Relaxed structures: P-3m1 SnS2(0001) on Pmn21 Cu2ZnSiS4(010)

4 cells of SnS2(0001) on 1 of Cu2ZnSiS4(010), with [1-100] along [001]; the film is strained by −0.6% and −3.9% in the plane and +2.5% along its normal. The learned potential PET-MAD placed the film on the substrate, for up to three pairs of terminations. DFT then relaxed up to 6 Å on each side of the interface, with the rest of the substrate held and the rest of the film rigid, and the same atoms of each slab alone.

The interface (12 Cu, 56 S, 6 Si, 16 Sn and 6 Zn atoms), relaxed in r2SCAN+rVV10:
96
Lattice="6.0986 0 0 0 7.283 0 0 0 53.76" pbc="T T F"
S 0.712 1.728 6.556
S 0.714 5.562 6.554
Cu 2.787 1.819 7.245
Cu 2.786 5.462 7.248
Si 0.075 0.003 7.64
S 4.014 0 7.575
Zn 0.134 3.647 7.778
S 3.852 3.641 7.917
S 0.755 0.004 9.69
Zn 3.095 0.002 9.735
Si 3.098 3.643 9.917
S 0.959 3.643 9.959
Cu 6.093 1.79 10.874
S 3.828 1.901 10.936
S 3.828 5.387 10.935
Cu 6.092 5.499 10.872
S 0.771 1.729 13.034
S 0.771 5.554 13.034
Cu 3.031 1.84 13.078
Cu 3.031 5.443 13.078
S 4.003 0 14.017
Si 0.045 0 14.081
Zn 0.037 3.642 14.2
S 3.802 3.642 14.248
S 0.752 0 16.094
Zn 3.087 0 16.143
S 0.954 3.642 16.326
Si 3.094 3.642 16.262
Cu 6.08 1.802 17.265
S 3.82 1.912 17.308
S 3.82 5.37 17.308
Cu 6.08 5.481 17.265
Cu 2.996 1.825 19.438
Cu 2.996 5.45 19.438
S 0.745 1.722 19.45
S 0.745 5.553 19.45
S 3.979 7.279 20.346
S 3.772 3.637 20.543
Si 0.011 7.279 20.507
Zn 0.003 3.637 20.613
Zn 3.069 7.278 22.461
Si 3.114 3.637 22.571
S 0.722 7.278 22.553
S 0.946 3.636 22.737
S 3.792 1.897 23.575
S 3.792 5.376 23.575
Cu 6.052 1.834 23.746
Cu 6.052 5.438 23.746
S 0.203 1.806 26.046
S 0.203 5.463 26.046
S 3.195 7.276 26.149
S 3.183 3.635 26.174
Sn 5.264 3.635 27.579
Sn 5.264 7.276 27.578
Sn 2.237 1.813 27.654
Sn 2.237 5.457 27.654
S 4.308 1.811 29.104
S 1.179 3.634 29.11
S 4.308 5.459 29.104
S 1.191 7.276 29.109
S 0.232 1.81 32.183
S 3.282 3.631 32.183
S 0.232 5.452 32.183
S 3.282 7.273 32.183
Sn 2.27 1.811 33.678
Sn 5.319 3.632 33.678
Sn 2.27 5.453 33.678
Sn 5.319 7.274 33.678
S 4.309 1.811 35.172
S 1.259 3.631 35.172
S 4.309 5.452 35.172
S 1.259 7.273 35.172
S 0.232 1.81 38.257
S 3.282 3.631 38.257
S 0.232 5.452 38.257
S 3.282 7.273 38.257
Sn 2.27 1.811 39.753
Sn 5.319 3.632 39.753
Sn 2.27 5.453 39.753
Sn 5.319 7.274 39.753
S 4.309 1.811 41.247
S 1.259 3.631 41.247
S 4.309 5.452 41.247
S 1.259 7.273 41.247
S 0.289 1.815 44.291
S 3.338 3.636 44.291
S 0.289 5.457 44.291
S 3.338 7.277 44.291
Sn 2.327 1.817 45.785
Sn 5.376 3.638 45.785
Sn 2.327 5.459 45.785
Sn 5.376 7.279 45.785
S 4.367 1.817 47.279
S 1.318 3.637 47.279
S 4.367 5.458 47.279
S 1.318 7.279 47.279

The strained slab of P-3m1 SnS2(0001) alone (32 S and 16 Sn atoms), relaxed in r2SCAN+rVV10:
48
Lattice="6.0986 0 0 0 7.283 0 0 0 34.56" pbc="T T F"
S 0.2 1.806 6.72
S 3.25 3.628 6.719
S 0.199 5.449 6.719
S 3.249 7.27 6.719
Sn 2.24 1.808 8.213
Sn 5.29 3.628 8.213
Sn 2.24 5.449 8.213
Sn 5.289 7.269 8.214
S 4.277 1.806 9.706
S 1.229 3.628 9.707
S 4.278 5.447 9.706
S 1.229 7.268 9.706
S 0.263 1.802 12.745
S 3.312 3.623 12.745
S 0.263 5.443 12.745
S 3.312 7.264 12.745
Sn 2.301 1.803 14.24
Sn 5.35 3.624 14.24
Sn 2.301 5.444 14.24
Sn 5.35 7.265 14.24
S 4.339 1.802 15.735
S 1.29 3.623 15.735
S 4.339 5.444 15.735
S 1.29 7.265 15.735
S 0.263 1.802 18.819
S 3.312 3.623 18.819
S 0.263 5.443 18.819
S 3.312 7.264 18.819
Sn 2.301 1.803 20.315
Sn 5.35 3.624 20.315
Sn 2.301 5.444 20.315
Sn 5.35 7.265 20.315
S 4.339 1.802 21.809
S 1.29 3.623 21.809
S 4.339 5.444 21.809
S 1.29 7.265 21.809
S 0.319 1.807 24.854
S 3.369 3.628 24.854
S 0.319 5.448 24.854
S 3.369 7.269 24.854
Sn 2.357 1.809 26.347
Sn 5.407 3.629 26.347
Sn 2.357 5.45 26.347
Sn 5.407 7.271 26.347
S 4.398 1.808 27.841
S 1.348 3.629 27.841
S 4.398 5.45 27.841
S 1.348 7.27 27.841
